Relaxed structures from a DFT study of these cases:
- 1-hexyne adsorbed on amorphous HfO2 with 6.7 OH per nm²
- the reaction OH* + BuCCH → C6H9* + H2O (BuCCH = 1-hexyne) on amorphous HfO2 with 6.7 OH per nm²
- the reaction BuCCH → C6H9* + H* (by C-H scission; BuCCH = 1-hexyne) on amorphous HfO2 with 6.7 OH per nm²
- the reaction O-H* + BuCCH → O-(BuCCH·H)* (BuCCH = 1-hexyne) on amorphous HfO2 with 6.7 OH per nm²

They can include metastable forms and reference structures, such as a clean host or a free molecule. Learned potentials proposed many of the starting structures, and made any amorphous part.

A slab (C6H24Hf28O63), relaxed in r2SCAN+rVV10 with the first 49 atoms held:
121
Lattice="11.0452 0 0 -0.3012 10.8186 0 0 0 35" pbc="T T F"
H 3.936 6.808 6
O 4.146 7.474 6.655
H 0.503 1.544 7.021
H 2.618 3.776 7.006
O 1.034 0.885 7.479
O 1.971 3.436 7.627
H 6.892 8.544 7.691
O 1.544 9.102 7.87
O 9.528 8.735 8.066
Hf 3.057 7.979 8.209
H 4.377 10.627 8.22
O 2.018 6.307 8.3
O 4.565 9.685 8.312
O 6.901 8.256 8.61
Hf -0.088 9.996 8.558
O 10.165 4.413 8.75
Hf 2.333 1.742 8.914
O 4.261 1.958 8.916
Hf 1.026 4.792 8.981
H 6.879 6.044 8.958
O 9.872 0.572 9.287
O 6.962 5.309 9.578
O 7.57 2.533 9.751
Hf 8.725 8.243 9.782
O 1.72 0.124 9.932
Hf 5.617 9.168 10.042
O 1.548 3.061 10.13
Hf 8.717 4.309 10.109
O 3.958 7.954 10.117
Hf 5.618 2.347 10.356
O 9.403 6.454 10.39
O 10.53 9.066 10.431
O 5.564 0.263 10.567
Hf 8.797 1.012 10.78
O 7.66 9.826 10.836
O 0.983 5.385 10.872
O 5.046 4.194 10.951
O 6.887 7.56 10.973
O 9.74 2.813 11.216
Hf 6.206 5.764 11.69
O 1.466 8.172 11.661
Hf 0.732 10.249 11.7
Hf -0.152 6.857 11.828
Hf 0.517 3.438 11.92
O 7.726 4.499 11.956
O 4.279 2.08 12.061
O 6.846 1.814 12.203
Hf 3.387 7.977 12.179
O 5.192 9.052 12.168
O 9.969 0.16 12.25
O 0.984 1.481 12.341
O 4.176 6.112 12.33
O 2.797 10.168 12.542
Hf 5.167 0.302 12.637
O 10.295 5.036 12.596
Hf 4.023 4.005 12.765
O 9.403 8.091 12.791
Hf 7.379 8.706 12.756
O 2.087 3.868 13.167
O 6.74 6.883 13.472
O 6.688 10.461 13.522
Hf 7.478 3.123 13.596
O 5.77 4.242 13.61
O 0.451 9.899 13.725
O 0.392 6.867 13.917
Hf 10.788 1.062 13.985
O 8.854 1.719 14.217
O -0.076 3.152 14.236
O 3.017 8.108 14.243
O 4.399 0.188 14.51
Hf 10.229 5.146 14.582
Hf 10.156 8.587 14.743
O 8.289 4.668 14.84
Hf 2.246 10.084 14.751
H 5.802 4.862 14.928
O 7.944 8.76 14.851
O 3.205 5.196 15.017
O 1.566 1.222 15.076
O 6.551 1.868 15.086
Hf 7.926 0.158 15.184
Hf 1.86 3.321 15.17
O 3.889 2.855 15.333
Hf 7.42 6.698 15.382
Hf 1.933 6.8 15.377
O 9.64 10.511 15.376
O 9.458 6.829 15.62
O 0.747 5.048 15.824
O 5.889 5.301 15.85
O 0.984 8.613 15.865
Hf 4.929 1.306 16.089
H 8.337 3.178 16.666
O 3.129 10.637 16.693
O 6.161 10.615 16.652
Hf 4.191 4.66 16.802
H 6.052 9.672 16.881
O 6.639 7.64 16.969
C 8.578 2.292 17.214
O 2.971 6.459 17.163
O 2.351 3.591 17.26
H 2.565 10.638 17.471
O 5.078 2.796 17.613
H 6.063 7.122 17.552
H 1.684 4.166 17.653
C 8.84 1.279 17.818
H 0.503 10.808 17.832
H 9.102 10.092 17.861
H 3.182 6.912 17.983
H 0.407 1.668 18.093
H 5.749 2.831 18.297
O 4.908 5.529 18.491
C 9.209 0.089 18.566
C 0.629 0.735 18.618
H 2.685 1.38 18.922
H 5.557 5.141 19.079
H 8.059 10.592 19.18
C 10.459 0.312 19.431
C 1.866 0.928 19.486
H 1.908 10.802 19.917
H 10.368 10.197 19.962
H 10.242 1.069 20.191
H 1.652 1.605 20.317

A slab (C6H24Hf28O63), relaxed in r2SCAN+rVV10 with the first 49 atoms held:
121
Lattice="11.0452 0 0 -0.3012 10.8186 0 0 0 35" pbc="T T F"
H 3.936 6.808 6
O 4.146 7.474 6.655
H 0.503 1.544 7.021
H 2.618 3.776 7.006
O 1.034 0.885 7.479
O 1.971 3.436 7.627
H 6.892 8.544 7.691
O 1.544 9.102 7.87
O 9.528 8.735 8.066
Hf 3.057 7.979 8.209
H 4.377 10.627 8.22
O 2.018 6.307 8.3
O 4.565 9.685 8.312
O 6.901 8.256 8.61
Hf -0.088 9.996 8.558
O 10.165 4.413 8.75
Hf 2.333 1.742 8.914
O 4.261 1.958 8.916
Hf 1.026 4.792 8.981
H 6.879 6.044 8.958
O 9.872 0.572 9.287
O 6.962 5.309 9.578
O 7.57 2.533 9.751
Hf 8.725 8.243 9.782
O 1.72 0.124 9.932
Hf 5.617 9.168 10.042
O 1.548 3.061 10.13
Hf 8.717 4.309 10.109
O 3.958 7.954 10.117
Hf 5.618 2.347 10.356
O 9.403 6.454 10.39
O 10.53 9.066 10.431
O 5.564 0.263 10.567
Hf 8.797 1.012 10.78
O 7.66 9.826 10.836
O 0.983 5.385 10.872
O 5.046 4.194 10.951
O 6.887 7.56 10.973
O 9.74 2.813 11.216
Hf 6.206 5.764 11.69
O 1.466 8.172 11.661
Hf 0.732 10.249 11.7
Hf -0.152 6.857 11.828
Hf 0.517 3.438 11.92
O 7.726 4.499 11.956
O 4.279 2.08 12.061
O 6.846 1.814 12.203
Hf 3.387 7.977 12.179
O 5.192 9.052 12.168
O 9.967 0.16 12.254
O 0.985 1.48 12.339
O 4.173 6.113 12.329
O 2.799 10.179 12.55
Hf 5.15 0.298 12.635
O 10.297 5.038 12.594
Hf 7.382 8.698 12.748
Hf 4.027 4.002 12.772
O 9.407 8.091 12.794
O 2.086 3.883 13.159
O 6.733 6.887 13.468
O 6.688 10.46 13.494
Hf 7.485 3.127 13.602
O 5.778 4.246 13.603
O 0.454 9.905 13.729
O 0.393 6.871 13.919
Hf 10.791 1.061 13.983
O 8.861 1.72 14.236
O -0.072 3.154 14.232
O 3.018 8.112 14.243
O 4.436 0.155 14.533
Hf 10.23 5.156 14.578
O 8.289 4.693 14.806
Hf 10.16 8.596 14.754
O 7.941 8.764 14.84
Hf 2.253 10.089 14.762
H 5.803 4.863 14.918
O 3.203 5.206 15.017
Hf 7.914 0.136 15.145
O 1.571 1.227 15.068
O 6.58 1.881 15.112
Hf 1.866 3.331 15.158
O 3.9 2.856 15.267
Hf 7.423 6.698 15.38
Hf 1.933 6.804 15.379
O 9.63 10.522 15.388
O 9.463 6.837 15.623
O 0.745 5.047 15.827
O 5.891 5.301 15.839
O 0.993 8.625 15.861
Hf 4.928 1.341 16.089
H 9.676 2.519 16.67
O 3.11 10.698 16.71
O 6.237 10.704 16.707
Hf 4.195 4.682 16.809
O 6.658 7.622 16.974
H 6.137 9.78 17.004
H 7.681 3.8 17.106
O 2.363 3.582 17.24
O 2.955 6.463 17.173
H 0.613 1.025 17.43
H 2.505 10.761 17.456
H 8.589 1.526 17.648
O 5.052 2.821 17.596
H 1.694 4.158 17.628
H 6.083 7.111 17.567
C 9.242 2.409 17.671
C 8.376 3.65 17.939
H 9.014 4.542 17.98
H 3.165 6.927 17.987
H 10.573 0.054 18.417
C 0.14 0.959 18.413
H 5.607 2.877 18.386
O 4.932 5.548 18.474
C 10.341 2.193 18.702
H -0.065 3.084 18.727
H 5.629 5.141 18.999
H 0.923 0.842 19.166
C 7.617 3.552 19.173
H 9.888 2.115 19.695
C 6.961 3.433 20.177
H 6.411 3.342 21.083

A slab (C6H24Hf28O63), relaxed in r2SCAN+rVV10 with the first 49 atoms held:
121
Lattice="11.0452 0 0 -0.3012 10.8186 0 0 0 35" pbc="T T F"
H 3.936 6.808 6
O 4.146 7.474 6.655
H 0.503 1.544 7.021
H 2.618 3.776 7.006
O 1.034 0.885 7.479
O 1.971 3.436 7.627
H 6.892 8.544 7.691
O 1.544 9.102 7.87
O 9.528 8.735 8.066
Hf 3.057 7.979 8.209
H 4.377 10.627 8.22
O 2.018 6.307 8.3
O 4.565 9.685 8.312
O 6.901 8.256 8.61
Hf -0.088 9.996 8.558
O 10.165 4.413 8.75
Hf 2.333 1.742 8.914
O 4.261 1.958 8.916
Hf 1.026 4.792 8.981
H 6.879 6.044 8.958
O 9.872 0.572 9.287
O 6.962 5.309 9.578
O 7.57 2.533 9.751
Hf 8.725 8.243 9.782
O 1.72 0.124 9.932
Hf 5.617 9.168 10.042
O 1.548 3.061 10.13
Hf 8.717 4.309 10.109
O 3.958 7.954 10.117
Hf 5.618 2.347 10.356
O 9.403 6.454 10.39
O 10.53 9.066 10.431
O 5.564 0.263 10.567
Hf 8.797 1.012 10.78
O 7.66 9.826 10.836
O 0.983 5.385 10.872
O 5.046 4.194 10.951
O 6.887 7.56 10.973
O 9.74 2.813 11.216
Hf 6.206 5.764 11.69
O 1.466 8.172 11.661
Hf 0.732 10.249 11.7
Hf -0.152 6.857 11.828
Hf 0.517 3.438 11.92
O 7.726 4.499 11.956
O 4.279 2.08 12.061
O 6.846 1.814 12.203
Hf 3.387 7.977 12.179
O 5.192 9.052 12.168
O 9.976 0.163 12.239
O 0.994 1.482 12.337
O 4.171 6.112 12.328
O 2.802 10.173 12.547
Hf 5.16 0.3 12.635
O 10.298 5.039 12.593
Hf 4.02 4.005 12.758
O 9.402 8.092 12.806
Hf 7.381 8.693 12.758
O 2.084 3.873 13.167
O 6.729 6.881 13.47
O 6.69 10.455 13.514
Hf 7.478 3.122 13.609
O 5.765 4.234 13.603
O 0.456 9.898 13.724
O 0.393 6.869 13.922
Hf 10.785 1.066 13.968
O 8.85 1.715 14.232
O -0.08 3.155 14.229
O 3.019 8.11 14.245
O 4.417 0.18 14.523
Hf 10.227 5.152 14.579
O 8.28 4.696 14.798
Hf 10.158 8.594 14.771
Hf 2.248 10.083 14.752
H 5.781 4.859 14.908
O 7.927 8.75 14.868
O 3.195 5.205 15.02
O 1.556 1.227 15.082
O 6.572 1.874 15.117
Hf 7.917 0.13 15.17
Hf 1.855 3.328 15.167
O 3.891 2.867 15.317
O 9.632 10.526 15.33
Hf 7.427 6.674 15.383
Hf 1.928 6.804 15.38
O 9.463 6.827 15.623
O 0.741 5.045 15.828
O 5.872 5.295 15.829
O 0.995 8.627 15.862
Hf 4.923 1.329 16.091
H 9.609 2.372 16.663
O 3.116 10.669 16.704
O 6.196 10.7 16.704
Hf 4.184 4.671 16.802
O 6.692 7.529 17.041
H 6.096 9.792 17.036
O 2.959 6.456 17.175
H 0.354 0.585 17.333
O 2.341 3.593 17.257
H 7.721 3.862 17.333
H 2.531 10.681 17.466
H 8.423 1.507 17.647
O 5.046 2.808 17.618
H 1.677 4.187 17.626
H 6.078 7.004 17.582
C 9.186 2.297 17.673
C 8.52 3.619 18.037
H 9.242 4.443 18.023
H 3.158 6.919 17.993
H 8.135 8.574 18.148
C 10.921 0.527 18.319
C 8.862 9.355 18.259
C 9.673 10.246 18.305
H 5.587 2.839 18.409
O 4.944 5.542 18.472
C 10.273 1.881 18.656
H 0.017 2.639 18.675
H 0.667 0.317 19.048
H 8.102 3.575 19.048
H 5.655 5.181 19.004
H 9.85 1.835 19.664

A slab (C6H24Hf28O63), relaxed in r2SCAN+rVV10 with the first 49 atoms held:
121
Lattice="11.0452 0 0 -0.3012 10.8186 0 0 0 35" pbc="T T F"
H 3.936 6.808 6
O 4.146 7.474 6.655
H 0.503 1.544 7.021
H 2.618 3.776 7.006
O 1.034 0.885 7.479
O 1.971 3.436 7.627
H 6.892 8.544 7.691
O 1.544 9.102 7.87
O 9.528 8.735 8.066
Hf 3.057 7.979 8.209
H 4.377 10.627 8.22
O 2.018 6.307 8.3
O 4.565 9.685 8.312
O 6.901 8.256 8.61
Hf -0.088 9.996 8.558
O 10.165 4.413 8.75
Hf 2.333 1.742 8.914
O 4.261 1.958 8.916
Hf 1.026 4.792 8.981
H 6.879 6.044 8.958
O 9.872 0.572 9.287
O 6.962 5.309 9.578
O 7.57 2.533 9.751
Hf 8.725 8.243 9.782
O 1.72 0.124 9.932
Hf 5.617 9.168 10.042
O 1.548 3.061 10.13
Hf 8.717 4.309 10.109
O 3.958 7.954 10.117
Hf 5.618 2.347 10.356
O 9.403 6.454 10.39
O 10.53 9.066 10.431
O 5.564 0.263 10.567
Hf 8.797 1.012 10.78
O 7.66 9.826 10.836
O 0.983 5.385 10.872
O 5.046 4.194 10.951
O 6.887 7.56 10.973
O 9.74 2.813 11.216
Hf 6.206 5.764 11.69
O 1.466 8.172 11.661
Hf 0.732 10.249 11.7
Hf -0.152 6.857 11.828
Hf 0.517 3.438 11.92
O 7.726 4.499 11.956
O 4.279 2.08 12.061
O 6.846 1.814 12.203
Hf 3.387 7.977 12.179
O 5.192 9.052 12.168
O 9.951 0.171 12.265
O 0.979 1.478 12.336
O 4.169 6.116 12.325
Hf 5.158 0.301 12.638
O 10.292 5.039 12.589
O 2.796 10.186 12.551
Hf 4.026 4.001 12.77
O 9.404 8.095 12.801
Hf 7.378 8.681 12.758
O 2.086 3.883 13.153
O 6.741 6.872 13.47
O 6.691 10.448 13.5
Hf 7.478 3.132 13.598
O 5.783 4.27 13.584
O 0.445 9.907 13.727
O 0.4 6.867 13.911
Hf 10.782 1.066 13.983
O -0.07 3.158 14.216
O 3.014 8.117 14.245
O 8.863 1.752 14.288
O 4.45 0.117 14.543
Hf 10.241 5.149 14.574
O 8.288 4.711 14.81
Hf 10.152 8.6 14.754
Hf 2.245 10.084 14.759
H 5.767 4.914 14.866
O 7.92 8.728 14.873
O 6.528 1.876 15.032
O 3.192 5.228 14.998
Hf 7.896 0.158 15.145
O 1.562 1.236 15.06
Hf 1.865 3.328 15.149
O 3.908 2.899 15.246
Hf 7.467 6.655 15.388
Hf 1.923 6.81 15.376
O 9.611 10.519 15.376
O 9.497 6.831 15.619
O 0.751 5.045 15.821
O 5.856 5.34 15.796
O 0.983 8.63 15.86
Hf 4.919 1.328 16.077
H 5.888 9.552 16.647
O 3.066 10.723 16.687
Hf 4.185 4.686 16.765
C 6.22 10.564 16.934
O 2.358 3.588 17.235
O 2.973 6.465 17.166
O 6.871 7.328 17.205
H 0.772 0.676 17.447
H 9.354 1.403 17.356
H 2.449 10.801 17.421
O 5.02 2.82 17.595
H 1.678 4.161 17.608
H 6.191 6.793 17.658
H 3.179 6.925 17.983
H 7.049 8.575 18.147
C 6.938 10.503 18.106
H 9.687 9.973 18.201
C 9.271 1.173 18.429
C 0.636 0.439 18.506
H 7.207 1.77 18.519
O 4.956 5.523 18.458
H 5.065 2.755 18.55
O 7.241 9.381 18.74
C 10.236 0.049 18.778
C 7.803 0.898 18.792
H 1.002 10.431 18.769
H 9.576 2.09 18.946
H 5.654 5.099 18.96
H 0.935 1.316 19.088
H 9.803 10.597 19.83
H 7.729 0.743 19.872

A slab (C6H24Hf28O63), relaxed in r2SCAN+rVV10 with the first 49 atoms held:
121
Lattice="11.0452 0 0 -0.3012 10.8186 0 0 0 35" pbc="T T F"
H 3.936 6.808 6
O 4.146 7.474 6.655
H 0.503 1.544 7.021
H 2.618 3.776 7.006
O 1.034 0.885 7.479
O 1.971 3.436 7.627
H 6.892 8.544 7.691
O 1.544 9.102 7.87
O 9.528 8.735 8.066
Hf 3.057 7.979 8.209
H 4.377 10.627 8.22
O 2.018 6.307 8.3
O 4.565 9.685 8.312
O 6.901 8.256 8.61
Hf -0.088 9.996 8.558
O 10.165 4.413 8.75
Hf 2.333 1.742 8.914
O 4.261 1.958 8.916
Hf 1.026 4.792 8.981
H 6.879 6.044 8.958
O 9.872 0.572 9.287
O 6.962 5.309 9.578
O 7.57 2.533 9.751
Hf 8.725 8.243 9.782
O 1.72 0.124 9.932
Hf 5.617 9.168 10.042
O 1.548 3.061 10.13
Hf 8.717 4.309 10.109
O 3.958 7.954 10.117
Hf 5.618 2.347 10.356
O 9.403 6.454 10.39
O 10.53 9.066 10.431
O 5.564 0.263 10.567
Hf 8.797 1.012 10.78
O 7.66 9.826 10.836
O 0.983 5.385 10.872
O 5.046 4.194 10.951
O 6.887 7.56 10.973
O 9.74 2.813 11.216
Hf 6.206 5.764 11.69
O 1.466 8.172 11.661
Hf 0.732 10.249 11.7
Hf -0.152 6.857 11.828
Hf 0.517 3.438 11.92
O 7.726 4.499 11.956
O 4.279 2.08 12.061
O 6.846 1.814 12.203
Hf 3.387 7.977 12.179
O 5.192 9.052 12.168
O 9.961 0.164 12.26
O 0.984 1.479 12.341
O 4.174 6.114 12.331
O 2.796 10.179 12.549
Hf 5.151 0.298 12.634
O 10.294 5.039 12.591
Hf 7.382 8.696 12.748
Hf 4.03 3.999 12.777
O 9.405 8.092 12.796
O 2.087 3.889 13.155
O 6.733 6.887 13.469
O 6.69 10.461 13.493
Hf 7.488 3.128 13.6
O 5.785 4.252 13.602
O 0.45 9.905 13.73
O 0.391 6.873 13.917
Hf 10.789 1.062 13.989
O -0.071 3.156 14.22
O 3.018 8.114 14.242
O 8.862 1.725 14.257
O 4.439 0.144 14.531
Hf 10.231 5.157 14.574
O 8.289 4.697 14.805
Hf 10.158 8.597 14.756
O 7.939 8.762 14.843
Hf 2.25 10.085 14.761
H 5.8 4.866 14.915
O 3.208 5.213 15.016
Hf 7.912 0.134 15.145
O 1.567 1.227 15.073
O 6.574 1.883 15.104
Hf 1.866 3.326 15.149
O 3.903 2.857 15.232
Hf 7.426 6.693 15.381
Hf 1.932 6.803 15.374
O 9.627 10.522 15.396
O 9.467 6.835 15.625
O 0.752 5.045 15.813
O 5.886 5.302 15.838
O 0.993 8.624 15.86
Hf 4.921 1.347 16.075
O 3.116 10.693 16.705
O 6.244 10.727 16.717
H 9.861 3.133 16.781
Hf 4.19 4.689 16.806
O 6.68 7.6 16.993
H 6.141 9.81 17.031
H 7.518 3.713 17.114
O 2.377 3.56 17.224
O 2.943 6.461 17.175
H 2.517 10.75 17.455
O 5.034 2.821 17.585
H 6.099 7.093 17.581
H 9.045 1.845 17.652
C 9.41 2.874 17.745
H 1.709 4.101 17.66
H 8.553 4.856 17.945
C 8.214 3.813 17.953
H 3.143 6.919 17.995
H 0.067 4.946 18.278
H 5.566 2.86 18.391
H 0.277 2.345 18.541
O 4.914 5.546 18.482
C 10.459 2.942 18.852
H 5.581 5.125 19.033
C 7.508 3.561 19.195
C 10.899 4.367 19.184
H 10.123 4.909 19.727
H 10.063 2.468 19.755
H 0.746 4.366 19.814
C 6.907 3.32 20.212
H 6.397 3.119 21.123

A slab (C6H24Hf28O63), relaxed in r2SCAN+rVV10 with the first 49 atoms held:
121
Lattice="11.0452 0 0 -0.3012 10.8186 0 0 0 35" pbc="T T F"
H 3.936 6.808 6
O 4.146 7.474 6.655
H 0.503 1.544 7.021
H 2.618 3.776 7.006
O 1.034 0.885 7.479
O 1.971 3.436 7.627
H 6.892 8.544 7.691
O 1.544 9.102 7.87
O 9.528 8.735 8.066
Hf 3.057 7.979 8.209
H 4.377 10.627 8.22
O 2.018 6.307 8.3
O 4.565 9.685 8.312
O 6.901 8.256 8.61
Hf -0.088 9.996 8.558
O 10.165 4.413 8.75
Hf 2.333 1.742 8.914
O 4.261 1.958 8.916
Hf 1.026 4.792 8.981
H 6.879 6.044 8.958
O 9.872 0.572 9.287
O 6.962 5.309 9.578
O 7.57 2.533 9.751
Hf 8.725 8.243 9.782
O 1.72 0.124 9.932
Hf 5.617 9.168 10.042
O 1.548 3.061 10.13
Hf 8.717 4.309 10.109
O 3.958 7.954 10.117
Hf 5.618 2.347 10.356
O 9.403 6.454 10.39
O 10.53 9.066 10.431
O 5.564 0.263 10.567
Hf 8.797 1.012 10.78
O 7.66 9.826 10.836
O 0.983 5.385 10.872
O 5.046 4.194 10.951
O 6.887 7.56 10.973
O 9.74 2.813 11.216
Hf 6.206 5.764 11.69
O 1.466 8.172 11.661
Hf 0.732 10.249 11.7
Hf -0.152 6.857 11.828
Hf 0.517 3.438 11.92
O 7.726 4.499 11.956
O 4.279 2.08 12.061
O 6.846 1.814 12.203
Hf 3.387 7.977 12.179
O 5.192 9.052 12.168
O 9.964 0.164 12.262
O 0.983 1.482 12.342
O 4.171 6.116 12.327
Hf 5.163 0.301 12.635
O 10.304 5.042 12.606
O 2.798 10.178 12.553
Hf 4.014 3.997 12.744
Hf 7.392 8.694 12.745
O 9.417 8.096 12.783
O 2.082 3.873 13.163
O 6.776 6.874 13.467
O 6.689 10.456 13.489
Hf 7.486 3.139 13.613
O 5.764 4.254 13.572
O 0.457 9.909 13.735
O 0.382 6.881 13.936
Hf 10.796 1.07 13.995
O 8.865 1.731 14.245
O -0.072 3.164 14.247
O 3.003 8.109 14.245
O 4.431 0.168 14.529
Hf 10.201 5.161 14.593
Hf 10.154 8.6 14.749
O 8.273 4.691 14.797
H 5.725 4.951 14.781
O 7.976 8.786 14.821
Hf 2.256 10.094 14.76
O 3.164 5.205 15.017
Hf 7.918 0.144 15.133
O 1.578 1.236 15.077
O 6.568 1.887 15.083
Hf 1.857 3.344 15.17
O 3.904 2.873 15.297
Hf 7.361 6.742 15.421
Hf 1.916 6.812 15.386
O 9.64 10.535 15.405
O 9.434 6.857 15.644
O 5.79 5.389 15.716
O 0.723 5.063 15.851
O 0.994 8.626 15.885
Hf 4.947 1.332 16.087
O 6.228 7.996 16.568
O 3.119 10.693 16.713
O 6.234 10.7 16.677
Hf 4.224 4.67 16.752
H 6.098 9.718 16.79
O 3.003 6.444 17.202
H 5.651 7.522 17.181
O 2.374 3.616 17.258
H 2.502 10.778 17.445
O 5.084 2.834 17.591
H 1.701 4.209 17.612
O 7.635 5.799 17.595
H 8.451 8.25 17.808
H 8.519 6.046 17.893
H 3.177 7.016 17.952
H 9.899 10.204 18.222
H 5.722 3.014 18.286
C 5.436 5.578 18.529
C 6.721 5.927 18.68
C 8.783 8.443 18.83
H 8.249 10.535 18.757
C 9.133 9.921 18.947
H 9.686 7.838 18.997
H 4.908 5.757 19.474
H 6.766 8.556 19.562
C 7.691 8.024 19.81
C 7.391 6.514 19.889
H 9.5 10.163 19.948
H 8.332 5.978 20.087
H 6.744 6.327 20.746
H 7.981 8.353 20.814

A slab (C6H24Hf28O63), relaxed in r2SCAN+rVV10 with the first 49 atoms held:
121
Lattice="11.0452 0 0 -0.3012 10.8186 0 0 0 35" pbc="T T F"
H 3.936 6.808 6
O 4.146 7.474 6.655
H 0.503 1.544 7.021
H 2.618 3.776 7.006
O 1.034 0.885 7.479
O 1.971 3.436 7.627
H 6.892 8.544 7.691
O 1.544 9.102 7.87
O 9.528 8.735 8.066
Hf 3.057 7.979 8.209
H 4.377 10.627 8.22
O 2.018 6.307 8.3
O 4.565 9.685 8.312
O 6.901 8.256 8.61
Hf -0.088 9.996 8.558
O 10.165 4.413 8.75
Hf 2.333 1.742 8.914
O 4.261 1.958 8.916
Hf 1.026 4.792 8.981
H 6.879 6.044 8.958
O 9.872 0.572 9.287
O 6.962 5.309 9.578
O 7.57 2.533 9.751
Hf 8.725 8.243 9.782
O 1.72 0.124 9.932
Hf 5.617 9.168 10.042
O 1.548 3.061 10.13
Hf 8.717 4.309 10.109
O 3.958 7.954 10.117
Hf 5.618 2.347 10.356
O 9.403 6.454 10.39
O 10.53 9.066 10.431
O 5.564 0.263 10.567
Hf 8.797 1.012 10.78
O 7.66 9.826 10.836
O 0.983 5.385 10.872
O 5.046 4.194 10.951
O 6.887 7.56 10.973
O 9.74 2.813 11.216
Hf 6.206 5.764 11.69
O 1.466 8.172 11.661
Hf 0.732 10.249 11.7
Hf -0.152 6.857 11.828
Hf 0.517 3.438 11.92
O 7.726 4.499 11.956
O 4.279 2.08 12.061
O 6.846 1.814 12.203
Hf 3.387 7.977 12.179
O 5.192 9.052 12.168
O 9.961 0.16 12.26
O 0.981 1.478 12.339
O 4.173 6.112 12.329
O 2.797 10.175 12.548
Hf 5.153 0.299 12.633
O 10.297 5.036 12.597
Hf 7.385 8.7 12.743
Hf 4.026 4.006 12.768
O 9.411 8.088 12.784
O 2.09 3.868 13.162
O 6.735 6.889 13.472
O 6.686 10.46 13.49
Hf 7.474 3.128 13.611
O 5.768 4.248 13.623
O 0.453 9.901 13.728
O 0.394 6.867 13.916
Hf 10.791 1.062 13.989
O 8.859 1.723 14.24
O -0.072 3.151 14.232
O 3.024 8.104 14.24
O 4.431 0.148 14.529
Hf 10.223 5.148 14.581
Hf 10.159 8.592 14.746
O 8.273 4.702 14.807
O 7.956 8.769 14.813
Hf 2.25 10.078 14.76
H 5.778 4.9 14.946
O 3.208 5.182 15.023
Hf 7.922 0.13 15.138
O 1.575 1.219 15.07
O 6.573 1.869 15.106
Hf 1.861 3.318 15.164
O 3.901 2.849 15.322
Hf 7.423 6.7 15.383
Hf 1.935 6.794 15.369
O 9.636 10.521 15.393
O 9.463 6.836 15.615
O 0.752 5.053 15.813
O 5.861 5.34 15.867
O 1.001 8.61 15.859
Hf 4.939 1.302 16.094
H 9.013 2.726 16.666
O 3.119 10.657 16.707
O 6.258 10.687 16.704
Hf 4.176 4.635 16.812
O 6.741 7.738 16.947
H 6.195 9.751 16.982
O 2.962 6.435 17.173
O 2.33 3.581 17.254
H 10.301 3.646 17.433
H 2.52 10.714 17.457
O 5.011 2.747 17.616
C 9.594 2.825 17.588
H 1.659 4.161 17.633
H 7.229 4.225 17.639
H 10.172 1.909 17.733
H 6.427 7.359 17.78
H 3.12 6.917 17.986
H 8.489 5.232 18.337
H 5.43 2.85 18.472
C 7.834 4.374 18.538
O 4.93 5.296 18.559
C 8.679 3.125 18.767
H 8.012 2.27 18.938
C 5.858 5.717 19.414
H 9.27 3.237 19.683
C 6.931 4.709 19.731
H 5.048 7.651 19.708
C 5.842 6.952 19.944
H 6.435 3.791 20.079
H 7.537 5.063 20.568
H 6.609 7.264 20.637
